Relaxed point defects in CdZn3Sn4N8 (P-4)

Each is one defect in a periodic cell, named by the atoms that it adds and removes. Nearby atoms may have rearranged, and its site needn't be the most stable one. Unless it was free, the lattice is the bulk crystal's, which may come from another functional.

One N vacancy (Cd4N31Sn16Zn12, charge -1), relaxed in r2SCAN:
63
Lattice="-9.6409 0 0 0 -9.6409 0 -4.8205 -4.8205 9.635" pbc="T T T"
Cd -4.86 -9.633 0.003
Sn -7.208 -2.418 0.009
Cd -9.453 -9.488 0.121
N -6.161 -6.181 1.248
N -3.545 -8.365 1.304
N -1.269 -6.099 1.3
N -8.376 -3.553 1.294
N -3.548 -3.516 1.275
N -6.075 -1.309 1.332
N -1.196 -1.229 1.281
Sn -7.337 -9.639 2.406
Zn -4.858 -7.253 2.441
Sn -7.232 -4.851 2.422
Sn -2.431 -4.799 2.444
Sn -2.411 -9.654 2.452
Zn -9.623 -2.42 2.473
Zn -4.822 -2.412 2.471
Zn -9.818 -7.09 2.637
N -3.61 -10.856 3.643
N -10.831 -8.461 3.647
N -6.045 -8.458 3.61
N -8.449 -6.04 3.637
N -3.629 -6.037 3.606
N -6.022 -3.652 3.618
N -10.844 -3.616 3.632
N -8.429 -10.93 3.684
Zn -12.048 -12.054 4.827
Sn -9.601 -9.675 4.814
Sn -4.834 -9.632 4.8
Zn -7.212 -7.258 4.809
Zn -2.425 -7.217 4.814
Sn -9.637 -4.797 4.832
Sn -4.819 -4.839 4.809
Zn -7.208 -2.444 4.823
N -10.839 -10.838 5.987
N -6.031 -10.849 5.979
N -8.423 -8.445 5.995
N -3.616 -8.405 5.969
N -10.843 -6.025 5.985
N -6.031 -6.024 5.996
N -8.423 -3.636 6.022
N -3.612 -3.637 5.983
Zn -12.034 -9.602 7.119
Sn -9.645 -12.046 7.188
Sn -4.809 -12.042 7.16
Zn -7.214 -9.643 7.161
Sn -9.623 -7.226 7.173
Sn -4.804 -7.209 7.186
Zn -12.039 -4.819 7.169
Zn -7.207 -4.82 7.187
N -13.169 -10.833 8.228
N -10.94 -13.171 8.319
N -8.337 -10.91 8.331
N -10.911 -8.366 8.317
N -6.101 -8.357 8.321
N -8.355 -6.072 8.336
N -6.048 -13.216 8.36
N -13.171 -6.068 8.367
Sn -12.247 -12.131 9.6
Sn -7.219 -12.073 9.626
Cd -9.668 -9.676 9.634
Cd -4.81 -9.651 9.597
Sn -7.201 -7.196 9.628

One Cd vacancy (Cd3N32Sn16Zn12, charge -1, atomic moments summing to 0.7 μB), loosely relaxed in r2SCAN:
63
Lattice="-9.6409 0 0 0 -9.6409 0 -4.8205 -4.8205 9.635" pbc="T T T"
N -3.54 -8.361 1.299
N -6.11 -6.139 1.281
N -1.268 -6.102 1.297
N -8.373 -3.542 1.293
N -3.531 -3.507 1.282
N -6.102 -1.288 1.299
N -8.386 -8.323 1.353
N -1.253 -1.324 1.357
Sn -7.259 -9.656 2.442
Sn -2.38 -9.631 2.444
Zn -4.825 -7.249 2.448
Sn -7.233 -4.826 2.438
Sn -2.408 -4.819 2.442
Zn -9.653 -7.236 2.455
Zn -9.625 -2.411 2.459
Zn -4.816 -2.398 2.451
N -3.612 -10.839 3.627
N -6.029 -8.446 3.625
N -8.438 -6.029 3.633
N -3.625 -6.031 3.617
N -10.842 -3.615 3.632
N -6.017 -3.618 3.616
N -8.438 -10.859 3.654
N -10.84 -8.425 3.652
Zn -2.412 -12.045 4.811
Sn -9.64 -9.643 4.823
Sn -4.821 -9.644 4.82
Zn -7.224 -7.239 4.81
Zn -2.42 -7.232 4.822
Sn -9.64 -4.823 4.816
Sn -4.82 -4.824 4.805
Zn -7.219 -2.418 4.82
N -6.015 -10.858 5.993
N -10.849 -10.839 6.001
N -8.43 -8.447 6.001
N -3.628 -8.432 5.995
N -10.846 -6.021 5.987
N -6.033 -6.023 5.972
N -8.434 -3.624 5.99
N -3.607 -3.62 5.969
Sn -4.841 -12.118 7.199
Sn -9.629 -12.049 7.18
Zn -7.217 -9.658 7.168
Zn -12.064 -9.631 7.169
Sn -9.652 -7.237 7.178
Sn -4.796 -7.168 7.201
Zn -12.084 -4.833 7.176
Zn -7.198 -4.813 7.182
N -10.924 -13.2 8.312
N -6.089 -13.249 8.328
N -13.188 -10.923 8.305
N -8.345 -10.919 8.348
N -10.937 -8.365 8.345
N -6.096 -8.36 8.303
N -8.362 -6.085 8.315
N -13.197 -6.028 8.329
Sn -12.104 -12.104 9.599
Sn -7.168 -12.112 9.61
Cd -9.64 -9.641 9.626
Cd -4.822 -9.641 9.607
Sn -12.117 -7.171 9.605
Sn -7.178 -7.182 9.599
Cd -9.643 -4.822 9.632

One Zn vacancy (Cd4N32Sn16Zn11, charge -1, atomic moments summing to 0.7 μB), relaxed in r2SCAN:
63
Lattice="-9.6409 0 0 0 -9.6409 0 -4.8205 -4.8205 9.635" pbc="T T T"
Cd -4.834 -9.642 0.013
Sn -7.229 -7.23 0.017
Sn -2.412 -7.23 0.005
Cd -9.632 -4.817 0.014
Sn -7.232 -2.407 0.007
N -8.377 -8.366 1.306
N -3.541 -8.363 1.296
N -6.08 -6.095 1.306
N -1.283 -6.097 1.297
N -8.363 -3.533 1.303
N -3.556 -3.531 1.3
N -6.101 -1.289 1.306
N -1.265 -1.289 1.304
Sn -2.425 -9.657 2.46
Sn -7.207 -9.612 2.49
Zn -9.639 -7.226 2.472
Zn -4.817 -7.229 2.471
Sn -7.251 -4.848 2.486
Sn -2.398 -4.804 2.459
Zn -9.63 -2.42 2.465
Zn -4.827 -2.399 2.465
N -5.902 -8.491 3.542
N -8.558 -5.962 3.541
N -8.438 -10.848 3.637
N -10.853 -8.441 3.63
N -3.608 -6.018 3.634
N -10.856 -3.584 3.647
N -6.023 -3.608 3.632
N -3.605 -10.876 3.651
Sn -9.647 -9.644 4.8
Sn -4.829 -9.636 4.798
Zn -2.409 -7.232 4.812
Sn -9.632 -4.823 4.798
Sn -4.816 -4.813 4.797
Zn -7.23 -2.411 4.817
Zn -2.408 -2.412 4.812
N -10.871 -10.849 5.992
N -6.018 -10.848 5.998
N -3.611 -8.448 5.992
N -10.851 -6.013 5.99
N -8.443 -3.611 6
N -3.593 -3.613 5.993
N -5.923 -5.856 6.146
N -8.541 -8.604 6.15
Sn -4.807 -12.051 7.174
Sn -9.654 -12.049 7.174
Zn -7.22 -9.664 7.176
Zn -12.049 -9.636 7.169
Sn -9.64 -7.221 7.166
Sn -4.821 -7.24 7.166
Zn -12.052 -4.829 7.167
Zn -7.242 -4.798 7.176
N -10.934 -13.19 8.333
N -6.093 -13.173 8.34
N -13.172 -10.909 8.337
N -8.371 -10.924 8.341
N -10.938 -8.361 8.326
N -6.101 -8.377 8.331
N -13.171 -6.094 8.327
N -8.363 -6.079 8.332
Cd -9.651 -9.627 9.625
Sn -7.231 -7.228 9.628
Cd -14.455 -4.826 9.629

One Sn vacancy (Cd4N32Sn15Zn12, charge -2, atomic moments summing to 1.4 μB), loosely relaxed in r2SCAN:
63
Lattice="-9.6409 0 0 0 -9.6409 0 -4.8205 -4.8205 9.635" pbc="T T T"
Cd -4.907 -9.544 0.009
Cd -4.956 -4.924 0.002
Sn -7.242 -2.42 0.005
N -3.531 -8.367 1.306
N -1.284 -6.084 1.308
N -8.38 -3.557 1.306
N -3.595 -3.545 1.272
N -6.102 -1.277 1.307
N -1.238 -1.268 1.277
N -8.466 -8.358 1.468
N -5.989 -6.119 1.47
Sn -7.239 -4.873 2.443
Sn -2.432 -4.804 2.441
Sn -2.397 -9.655 2.452
Sn -7.227 -9.6 2.459
Zn -4.801 -7.265 2.503
Zn -9.656 -7.201 2.49
Zn -9.626 -2.407 2.453
Zn -4.848 -2.42 2.459
N -8.429 -10.86 3.639
N -3.628 -10.857 3.627
N -10.852 -3.599 3.624
N -6.057 -3.609 3.639
N -5.998 -8.454 3.68
N -10.869 -8.428 3.656
N -8.461 -6.016 3.677
N -3.598 -6.017 3.657
Sn -9.619 -9.629 4.791
Zn -7.228 -7.234 4.816
Zn -2.416 -7.224 4.818
Sn -9.654 -4.796 4.819
Sn -4.851 -4.826 4.797
Zn -7.238 -2.411 4.819
Zn -2.421 -2.411 4.819
Sn -4.817 -9.671 4.851
N -10.841 -10.812 5.944
N -6.048 -10.87 5.99
N -8.426 -8.442 6.006
N -3.62 -8.407 5.971
N -10.841 -6.033 5.983
N -6.042 -6.021 6.006
N -8.443 -3.607 5.999
N -3.639 -3.641 5.955
Zn -12.05 -9.643 7.142
Zn -12.104 -4.848 7.12
Sn -9.673 -12.005 7.158
Sn -4.75 -12.023 7.203
Zn -7.216 -9.662 7.176
Sn -4.84 -7.255 7.185
Sn -9.627 -7.222 7.187
Zn -7.235 -4.799 7.177
N -10.885 -13.328 8.123
N -13.11 -10.875 8.199
N -6.094 -13.182 8.318
N -8.372 -10.905 8.334
N -10.921 -8.352 8.32
N -13.198 -6.108 8.327
N -6.098 -8.4 8.363
N -8.373 -6.057 8.355
Cd -14.348 -14.346 9.633
Sn -7.22 -12.047 9.627
Cd -14.327 -9.791 9.596
Sn -7.231 -7.23 9.634

One Sn vacancy (Cd4N32Sn15Zn12, charge -3, atomic moments summing to 0.7 μB), loosely relaxed in r2SCAN:
63
Lattice="-9.6409 0 0 0 -9.6409 0 -4.8205 -4.8205 9.635" pbc="T T T"
Sn -7.231 -2.414 0.001
N -3.532 -8.378 1.306
N -1.297 -6.093 1.311
N -3.591 -3.552 1.261
N -8.371 -3.548 1.309
N -6.092 -1.276 1.307
N -1.233 -1.274 1.268
N -8.473 -8.355 1.477
N -5.983 -6.105 1.485
Sn -2.393 -9.663 2.445
Sn -7.225 -9.597 2.45
Sn -2.433 -4.803 2.443
Zn -4.839 -2.421 2.449
Zn -4.799 -7.266 2.499
Zn -9.66 -7.203 2.499
Sn -7.236 -4.866 2.451
Zn -9.623 -2.405 2.456
N -8.426 -10.857 3.634
N -3.618 -10.865 3.627
N -10.846 -3.604 3.625
N -6.037 -3.605 3.633
N -5.997 -8.455 3.677
N -10.867 -8.449 3.654
N -8.461 -6.012 3.677
N -3.598 -6.015 3.656
Zn -12.052 -12.057 4.833
Sn -4.813 -9.675 4.844
Sn -9.622 -9.646 4.805
Zn -7.229 -7.234 4.813
Zn -2.409 -7.231 4.804
Sn -9.648 -4.794 4.84
Sn -4.843 -4.819 4.806
Zn -7.232 -2.412 4.811
N -6.044 -10.871 5.979
N -10.829 -10.83 5.962
N -8.424 -8.445 6.002
N -3.616 -8.408 5.958
N -10.841 -6.06 5.956
N -6.037 -6.022 6.002
N -8.417 -3.597 5.977
N -3.632 -3.642 5.967
Zn -12.05 -9.653 7.146
Sn -9.719 -12.095 7.208
Sn -4.742 -12.016 7.21
Zn -7.22 -9.673 7.17
Sn -4.834 -7.258 7.18
Sn -9.626 -7.209 7.18
Zn -12.046 -4.819 7.151
Zn -7.241 -4.793 7.169
N -10.973 -13.253 8.213
N -13.165 -10.817 8.206
N -6.089 -13.186 8.318
N -8.373 -10.921 8.315
N -10.912 -8.352 8.318
N -6.105 -8.396 8.349
N -13.192 -6.115 8.321
N -8.365 -6.059 8.349
Cd -14.329 -14.341 9.623
Cd -9.768 -14.327 9.604
Sn -7.233 -12.055 9.617
Cd -14.358 -9.763 9.611
Cd -9.777 -9.769 9.618
Sn -7.235 -7.227 9.62

One Sn vacancy (Cd4N32Sn15Zn12, charge -1, atomic moments summing to 2.1 μB), loosely relaxed in r2SCAN:
63
Lattice="-9.6409 0 0 0 -9.6409 0 -4.8205 -4.8205 9.635" pbc="T T T"
Cd -9.54 -9.557 0.002
Cd -4.89 -9.56 0.012
Sn -2.41 -7.232 0.008
Cd -9.582 -4.902 0.023
Cd -4.923 -4.907 -0.001
Sn -7.234 -2.414 0.007
Sn -2.409 -2.412 0.005
N -3.533 -8.375 1.315
N -1.288 -6.096 1.321
N -8.37 -3.552 1.312
N -3.586 -3.548 1.281
N -6.097 -1.276 1.309
N -1.236 -1.278 1.284
N -8.472 -8.352 1.443
N -5.984 -6.106 1.452
Sn -7.228 -9.596 2.446
Sn -2.391 -9.66 2.456
Zn -4.803 -7.265 2.494
Zn -9.651 -7.203 2.497
Sn -7.24 -4.87 2.451
Sn -2.431 -4.807 2.455
Zn -9.623 -2.408 2.463
Zn -4.842 -2.419 2.457
N -8.424 -10.852 3.637
N -3.621 -10.863 3.631
N -10.846 -3.604 3.633
N -6.045 -3.613 3.638
N -10.86 -8.433 3.657
N -6.005 -8.447 3.67
N -8.457 -6.02 3.677
N -3.598 -6.029 3.659
Sn -4.815 -9.662 4.826
Sn -9.615 -9.633 4.797
Zn -12.051 -7.231 4.82
Zn -7.229 -7.236 4.816
Sn -9.648 -4.802 4.826
Sn -4.848 -4.838 4.794
Zn -7.238 -2.41 4.802
Zn -2.412 -2.413 4.817
N -6.041 -10.855 5.987
N -10.834 -10.825 5.96
N -8.424 -8.443 6.007
N -3.619 -8.429 5.985
N -10.843 -6.035 5.989
N -6.038 -6.024 6.006
N -8.424 -3.61 5.994
N -3.631 -3.644 5.962
Sn -4.83 -12.09 7.149
Zn -11.999 -9.61 7.117
Zn -12.094 -4.852 7.134
Sn -9.644 -12.02 7.161
Zn -7.222 -9.653 7.173
Sn -9.621 -7.22 7.187
Sn -4.838 -7.25 7.185
Zn -7.239 -4.818 7.176
N -10.871 -13.331 8.135
N -13.264 -10.741 8.109
N -6.105 -13.195 8.336
N -8.356 -10.908 8.334
N -10.914 -8.354 8.325
N -13.193 -6.111 8.326
N -6.098 -8.399 8.356
N -8.365 -6.066 8.357

One interstitial N atom (Cd4N33Sn16Zn12, charge +1, atomic moments summing to 1.5 μB), loosely relaxed in r2SCAN:
65
Lattice="-9.6409 0 0 0 -9.6409 0 -4.8205 -4.8205 9.635" pbc="T T T"
Sn -7.255 -7.207 0.011
Cd -4.848 -4.824 0.013
N -3.148 -8.523 1.133
N -8.391 -8.353 1.299
N -4.402 -8.282 1.312
N -1.264 -6.087 1.31
N -6.198 -6.008 1.317
N -8.426 -3.521 1.301
N -3.565 -3.528 1.293
N -6.134 -1.314 1.3
N -1.209 -1.346 1.28
Sn -7.25 -9.64 2.447
Zn -4.844 -2.416 2.44
Zn -9.636 -7.227 2.468
Sn -7.31 -4.757 2.493
Sn -2.438 -4.812 2.453
Zn -9.627 -2.44 2.49
Sn -2.254 -9.803 2.559
Zn -5.122 -7.019 2.681
N -8.448 -10.851 3.639
N -3.651 -10.851 3.628
N -3.658 -6.021 3.631
N -10.867 -3.615 3.636
N -6.046 -3.581 3.641
N -10.828 -8.432 3.652
N -6.125 -8.426 3.702
N -8.486 -6.009 3.655
Zn -7.243 -12.038 4.83
Sn -9.619 -9.641 4.832
Sn -4.842 -9.613 4.798
Zn -7.295 -7.192 4.849
Zn -2.436 -7.227 4.804
Sn -9.68 -4.812 4.835
Sn -4.847 -4.787 4.814
Zn -12.049 -2.42 4.818
N -10.867 -10.822 5.981
N -6.029 -10.826 5.98
N -8.447 -8.433 6.004
N -3.629 -8.429 5.973
N -10.879 -6.029 5.994
N -6.048 -5.998 5.981
N -8.46 -3.609 5.997
N -3.6 -3.621 5.961
Sn -4.77 -12.022 7.115
Zn -12.07 -9.621 7.143
Zn -7.227 -9.611 7.13
Sn -4.839 -7.219 7.146
Zn -12.084 -4.826 7.135
Zn -7.246 -4.8 7.136
Sn -9.667 -12.035 7.159
Sn -9.673 -7.254 7.16
N -6.043 -13.189 8.247
N -10.992 -13.144 8.284
N -13.181 -10.887 8.318
N -8.377 -10.883 8.31
N -10.948 -8.379 8.33
N -6.116 -8.364 8.305
N -13.193 -6.091 8.306
N -8.349 -6.102 8.29
Cd -9.859 -5.004 9.392
Sn -7.064 -11.93 9.471
Cd -4.818 -9.61 9.606
Sn -12.103 -7.254 9.622
Sn -7.236 -7.237 9.619
Cd -4.819 -4.817 9.609

One interstitial N atom (Cd4N33Sn16Zn12, charge +3), loosely relaxed in r2SCAN:
65
Lattice="-9.6409 0 0 0 -9.6409 0 -4.8205 -4.8205 9.635" pbc="T T T"
N -8.375 -3.5 1.245
N -8.352 -8.414 1.293
N -3.571 -8.387 1.307
N -1.277 -6.15 1.28
N -6.07 -6.144 1.317
N -3.556 -3.57 1.3
N -6.071 -1.321 1.308
N -1.271 -1.316 1.298
Zn -9.923 -7.597 2.162
Sn -6.939 -4.547 2.204
Sn -2.46 -9.713 2.436
Sn -2.435 -4.878 2.436
Zn -9.633 -2.403 2.443
Zn -4.763 -2.4 2.446
Sn -7.211 -9.697 2.469
Zn -4.8 -7.276 2.494
N -8.441 -10.881 3.641
N -3.62 -10.903 3.642
N -10.887 -8.507 3.63
N -8.417 -6.917 3.644
N -3.621 -6.063 3.641
N -8.399 -5.767 3.637
N -10.875 -3.601 3.572
N -5.978 -8.508 3.65
N -5.984 -3.591 3.693
Zn -7.241 -12.047 4.839
Zn -2.458 -12.047 4.834
Sn -9.66 -9.693 4.808
Sn -4.773 -9.715 4.848
Zn -2.431 -7.285 4.79
Sn -4.805 -4.874 4.835
Sn -9.917 -4.578 5.044
Zn -6.955 -7.592 5.133
N -10.864 -10.876 5.991
N -6.027 -10.872 6.006
N -8.457 -8.518 6.028
N -3.591 -8.475 5.999
N -10.879 -6.072 5.992
N -6.023 -6.071 6.009
N -3.612 -3.651 5.992
N -8.442 -3.607 6.032
Sn -4.824 -12.086 7.178
Sn -9.656 -12.005 7.236
Zn -12.053 -9.67 7.169
Zn -7.191 -9.697 7.203
Sn -9.63 -7.253 7.177
Sn -4.778 -7.271 7.193
Zn -7.234 -4.863 7.172
Zn -12.089 -4.807 7.198
N -10.924 -13.207 8.335
N -6.124 -13.221 8.312
N -13.177 -10.939 8.324
N -8.346 -10.907 8.343
N -10.935 -8.384 8.309
N -6.09 -8.394 8.325
N -13.183 -6.069 8.306
N -8.355 -6.118 8.321
Sn -12.061 -12.068 9.626
Sn -7.267 -12.102 9.612
Cd -4.815 -9.676 9.622
Cd -9.62 -9.636 9.584
Sn -7.227 -7.263 9.622
Sn -12.03 -7.177 9.57
Cd -4.858 -4.868 9.597
Cd -9.636 -4.846 9.617

One interstitial N atom (Cd4N33Sn16Zn12, charge -3), loosely relaxed in r2SCAN:
65
Lattice="-9.6409 0 0 0 -9.6409 0 -4.8205 -4.8205 9.635" pbc="T T T"
Sn -7.265 -2.463 0.022
Sn -2.41 -2.42 0.012
Sn -7.159 -7.335 0.092
N -5.9 -8.415 1.232
N -3.327 -8.377 1.286
N -8.625 -8.311 1.325
N -1.265 -6.022 1.31
N -6.206 -5.834 1.269
N -8.51 -3.508 1.312
N -3.549 -3.534 1.317
N -6.122 -1.478 1.34
N -1.268 -1.33 1.325
Sn -7.151 -9.516 2.365
Zn -4.914 -7.262 2.416
Sn -2.353 -9.644 2.481
Zn -9.704 -7.18 2.5
Sn -2.43 -4.814 2.478
Sn -7.315 -4.715 2.485
Zn -9.641 -2.367 2.514
Zn -4.821 -2.423 2.486
N -8.396 -10.79 3.613
N -3.67 -6.059 3.612
N -3.624 -10.828 3.652
N -10.849 -8.413 3.705
N -8.468 -5.991 3.683
N -10.867 -3.595 3.667
N -6.052 -3.582 3.688
N -6.106 -8.415 3.902
Zn -7.228 -11.989 4.816
Zn -2.417 -12.03 4.832
Sn -9.594 -9.611 4.805
Zn -2.454 -7.247 4.814
Sn -9.669 -4.795 4.847
Sn -4.865 -4.839 4.793
Sn -4.837 -9.638 4.853
Zn -7.279 -7.191 4.901
N -3.635 -3.643 5.936
N -6.006 -10.861 6.045
N -10.826 -10.804 5.956
N -3.604 -8.459 6.035
N -10.876 -6.043 5.967
N -6.038 -5.988 6.043
N -8.42 -3.592 5.972
N -8.456 -8.434 6.063
Zn -12.08 -4.838 7.115
Sn -4.767 -12.076 7.177
Sn -9.652 -12.04 7.155
Zn -12.038 -9.684 7.174
Zn -7.227 -9.652 7.173
Sn -9.687 -7.224 7.188
Sn -4.83 -7.238 7.173
Zn -7.245 -4.784 7.163
N -10.98 -13.193 8.115
N -6.084 -13.195 8.285
N -13.123 -10.967 8.342
N -8.343 -10.921 8.334
N -10.954 -8.384 8.31
N -6.109 -8.376 8.333
N -13.183 -6.112 8.324
N -8.349 -6.103 8.315
Sn -7.154 -12.045 9.63
Cd -14.418 -9.683 9.591
Cd -9.634 -9.627 9.617
Cd -9.628 -4.862 9.595
Cd -4.846 -4.848 9.63

One interstitial N atom (Cd4N33Sn16Zn12, charge +2, atomic moments summing to 0.7 μB), loosely relaxed in r2SCAN:
65
Lattice="-9.6409 0 0 0 -9.6409 0 -4.8205 -4.8205 9.635" pbc="T T T"
N -8.366 -8.432 1.274
N -3.568 -8.388 1.312
N -1.268 -6.152 1.298
N -6.084 -6.148 1.324
N -3.552 -3.575 1.291
N -8.376 -3.501 1.255
N -6.068 -1.312 1.309
N -1.279 -1.323 1.291
Zn -9.881 -7.573 2.206
Sn -7.01 -4.606 2.273
Sn -2.455 -9.716 2.437
Sn -2.428 -4.866 2.447
Zn -9.652 -2.414 2.446
Zn -4.766 -2.411 2.446
Sn -7.221 -9.692 2.474
Zn -4.804 -7.273 2.495
N -8.444 -10.89 3.636
N -3.619 -10.904 3.646
N -10.887 -8.515 3.627
N -8.444 -6.835 3.644
N -3.615 -6.063 3.644
N -8.43 -5.646 3.638
N -10.891 -3.592 3.596
N -5.979 -8.508 3.652
N -5.972 -3.585 3.679
Zn -7.239 -12.058 4.834
Zn -2.449 -12.051 4.838
Sn -9.647 -9.687 4.801
Sn -4.783 -9.714 4.845
Zn -2.414 -7.282 4.792
Sn -4.803 -4.862 4.828
Sn -9.857 -4.621 4.991
Zn -7.001 -7.547 5.072
N -10.855 -10.865 5.992
N -6.025 -10.882 6.009
N -8.442 -8.522 6.029
N -3.591 -8.477 5.991
N -10.867 -6.065 5.991
N -6.025 -6.069 5.995
N -8.443 -3.603 6.033
N -3.612 -3.649 6.002
Sn -4.82 -12.089 7.192
Sn -9.654 -12.021 7.221
Zn -12.046 -9.665 7.166
Zn -7.201 -9.703 7.196
Sn -9.63 -7.261 7.166
Sn -4.785 -7.275 7.179
Zn -7.238 -4.855 7.156
Zn -12.073 -4.817 7.187
N -10.924 -13.207 8.337
N -6.122 -13.232 8.319
N -13.176 -10.93 8.328
N -8.343 -10.921 8.348
N -10.927 -8.388 8.315
N -6.09 -8.403 8.318
N -13.171 -6.088 8.3
N -8.352 -6.119 8.311
Sn -12.065 -12.071 9.629
Sn -7.25 -12.103 9.625
Cd -9.632 -9.655 9.6
Cd -4.817 -9.673 9.63
Sn -7.229 -7.27 9.614
Sn -12.031 -7.198 9.589
Cd -4.85 -4.884 9.59
Cd -9.635 -4.846 9.612

One interstitial Sn atom (Cd4N32Sn17Zn12, charge +4), loosely relaxed in r2SCAN:
65
Lattice="-9.6409 0 0 0 -9.6409 0 -4.8205 -4.8205 9.635" pbc="T T T"
N -8.387 -8.409 1.233
N -6.205 -6.087 1.246
N -3.72 -3.452 1.197
N -1.298 -1.39 1.221
N -8.431 -3.539 1.264
N -6.152 -1.288 1.264
N -3.523 -8.333 1.407
N -1.426 -6.081 1.352
Sn -7.344 -9.734 2.415
Zn -9.408 -7.26 2.419
Sn -5.013 -7.241 2.426
Sn -2.5 -4.538 2.368
Zn -9.656 -2.425 2.441
Zn -4.959 -2.415 2.439
Sn -2.439 -9.916 2.455
Sn -7.32 -4.759 2.459
Zn -2.204 -7.176 2.832
N -10.829 -8.614 3.531
N -3.71 -5.981 3.538
N -8.5 -10.889 3.642
N -3.726 -10.942 3.648
N -6.115 -8.485 3.631
N -8.476 -6.02 3.63
N -10.901 -3.562 3.642
N -6.069 -3.629 3.626
Sn -9.665 -9.691 4.848
Sn -4.888 -9.721 4.828
Sn -9.716 -4.821 4.782
Zn -7.296 -2.441 4.81
Zn -2.472 -12.066 4.871
Zn -7.33 -7.217 4.859
Sn -4.911 -4.787 4.864
Zn -12.166 -7.237 5.261
N -8.501 -3.643 5.949
N -6.119 -10.873 5.977
N -10.923 -10.849 5.992
N -3.744 -8.502 6.023
N -8.486 -8.445 5.978
N -10.891 -6.003 5.997
N -6.091 -6.049 5.968
N -3.659 -3.642 6.005
Sn -9.704 -12.086 7.126
Zn -7.304 -9.668 7.129
Zn -7.301 -4.815 7.105
Sn -4.891 -12.061 7.152
Zn -12.111 -9.675 7.168
Sn -4.937 -7.256 7.197
Sn -9.678 -7.234 7.163
Zn -12.114 -4.824 7.184
N -10.95 -13.217 8.314
N -6.176 -13.21 8.298
N -13.268 -10.913 8.312
N -8.455 -10.917 8.288
N -11.008 -8.361 8.266
N -6.195 -8.442 8.31
N -13.256 -6.105 8.285
N -8.412 -6.049 8.276
Sn -12.138 -12.095 9.532
Sn -7.285 -12.026 9.524
Cd -9.728 -9.621 9.529
Sn -7.313 -7.236 9.526
Cd -4.877 -9.648 9.626
Sn -12.118 -7.232 9.58
Cd -9.694 -4.854 9.601
Cd -4.901 -4.843 9.586

One interstitial Sn atom (Cd4N32Sn17Zn12, charge +2), loosely relaxed in r2SCAN:
65
Lattice="-9.6409 0 0 0 -9.6409 0 -4.8205 -4.8205 9.635" pbc="T T T"
Cd -9.62 -9.611 0.047
Cd -4.847 -4.857 0.041
N -3.493 -8.407 1.202
N -1.333 -6.058 1.201
N -8.487 -3.361 1.163
N -5.966 -1.464 1.156
N -3.538 -3.557 1.25
N -1.285 -1.275 1.26
N -8.21 -8.351 1.514
N -6.255 -6.14 1.533
Sn -7.158 -10.031 2.366
Sn -2.431 -9.675 2.431
Zn -4.538 -7.259 2.384
Zn -9.938 -7.188 2.4
Sn -2.392 -4.789 2.431
Sn -7.298 -4.448 2.37
Zn -4.707 -2.429 2.446
Zn -9.748 -2.399 2.454
Sn -7.251 -7.256 3.192
N -5.772 -8.748 3.291
N -8.676 -5.713 3.314
N -3.582 -10.88 3.635
N -10.866 -8.447 3.614
N -3.6 -6.016 3.613
N -10.882 -3.585 3.638
N -6.004 -3.518 3.647
N -8.455 -10.945 3.652
Sn -9.643 -9.657 4.763
Sn -4.77 -9.696 4.825
Zn -2.41 -7.228 4.796
Sn -9.693 -4.763 4.83
Sn -4.816 -4.799 4.762
Zn -2.409 -2.407 4.804
Zn -7.228 -12.054 4.898
Zn -7.221 -7.246 5.773
N -10.844 -10.842 5.943
N -3.614 -3.616 5.944
N -6.022 -10.835 6.01
N -3.591 -8.436 5.966
N -10.869 -6.023 5.971
N -8.438 -3.629 6.012
N -8.543 -8.54 6.11
N -5.923 -5.925 6.098
Sn -4.799 -12.077 7.15
Sn -9.662 -12.026 7.145
Zn -12.058 -9.701 7.102
Zn -12.044 -4.759 7.103
Zn -7.221 -9.721 7.222
Sn -9.763 -7.259 7.202
Sn -4.694 -7.202 7.201
Zn -7.242 -4.751 7.215
N -6.1 -8.325 8.232
N -8.365 -6.132 8.24
N -10.925 -13.177 8.314
N -6.053 -13.2 8.333
N -13.178 -10.922 8.32
N -8.411 -10.916 8.34
N -10.972 -8.492 8.312
N -13.127 -5.971 8.316
Sn -12.05 -7.234 9.497
Sn -12.053 -12.056 9.604
Sn -7.229 -12.059 9.558
Cd -4.84 -9.63 9.567
Sn -7.23 -7.232 9.578
Cd -9.626 -4.828 9.562

One interstitial Sn atom (Cd4N32Sn17Zn12, charge +3, atomic moments summing to 0.7 μB), loosely relaxed in r2SCAN:
65
Lattice="-9.6409 0 0 0 -9.6409 0 -4.8205 -4.8205 9.635" pbc="T T T"
Cd -9.628 -9.613 0.045
Cd -4.84 -4.849 0.036
N -3.503 -8.407 1.204
N -1.327 -6.059 1.198
N -8.486 -3.368 1.159
N -5.97 -1.452 1.164
N -3.536 -3.554 1.253
N -1.286 -1.276 1.26
N -8.208 -8.343 1.519
N -6.249 -6.137 1.526
Sn -7.166 -10.029 2.378
Sn -2.433 -9.674 2.428
Zn -9.941 -7.217 2.375
Zn -4.533 -7.246 2.377
Sn -2.39 -4.792 2.427
Sn -7.288 -4.437 2.368
Zn -9.747 -2.4 2.448
Zn -4.707 -2.427 2.444
Sn -7.242 -7.236 3.173
N -5.811 -8.727 3.342
N -8.66 -5.729 3.325
N -3.595 -10.869 3.633
N -10.866 -8.45 3.612
N -3.596 -6.015 3.613
N -10.87 -3.594 3.632
N -6.002 -3.516 3.648
N -8.457 -10.951 3.654
Sn -9.653 -9.669 4.76
Sn -4.768 -9.695 4.846
Zn -2.407 -7.23 4.792
Sn -9.692 -4.77 4.84
Sn -4.809 -4.797 4.76
Zn -2.409 -2.409 4.798
Zn -7.227 -12.056 4.903
Zn -7.219 -7.25 5.819
N -10.851 -10.847 5.945
N -3.611 -3.614 5.943
N -6.022 -10.839 6.016
N -3.583 -8.435 5.971
N -10.874 -6.026 5.97
N -8.439 -3.629 6.014
N -8.543 -8.54 6.088
N -5.92 -5.933 6.082
Sn -9.663 -12.027 7.148
Zn -12.058 -9.703 7.108
Zn -12.043 -4.759 7.104
Sn -4.798 -12.081 7.153
Zn -7.223 -9.724 7.218
Sn -9.767 -7.263 7.197
Sn -4.686 -7.198 7.2
Zn -7.237 -4.749 7.213
N -6.101 -8.318 8.222
N -8.363 -6.139 8.229
N -10.925 -13.179 8.317
N -6.056 -13.199 8.335
N -13.18 -10.924 8.322
N -8.411 -10.912 8.338
N -10.972 -8.487 8.314
N -13.13 -5.967 8.319
Sn -12.048 -7.228 9.497
Sn -12.052 -12.055 9.598
Sn -7.235 -12.057 9.558
Cd -4.846 -9.627 9.555
Sn -7.231 -7.232 9.576
Cd -9.62 -4.834 9.551
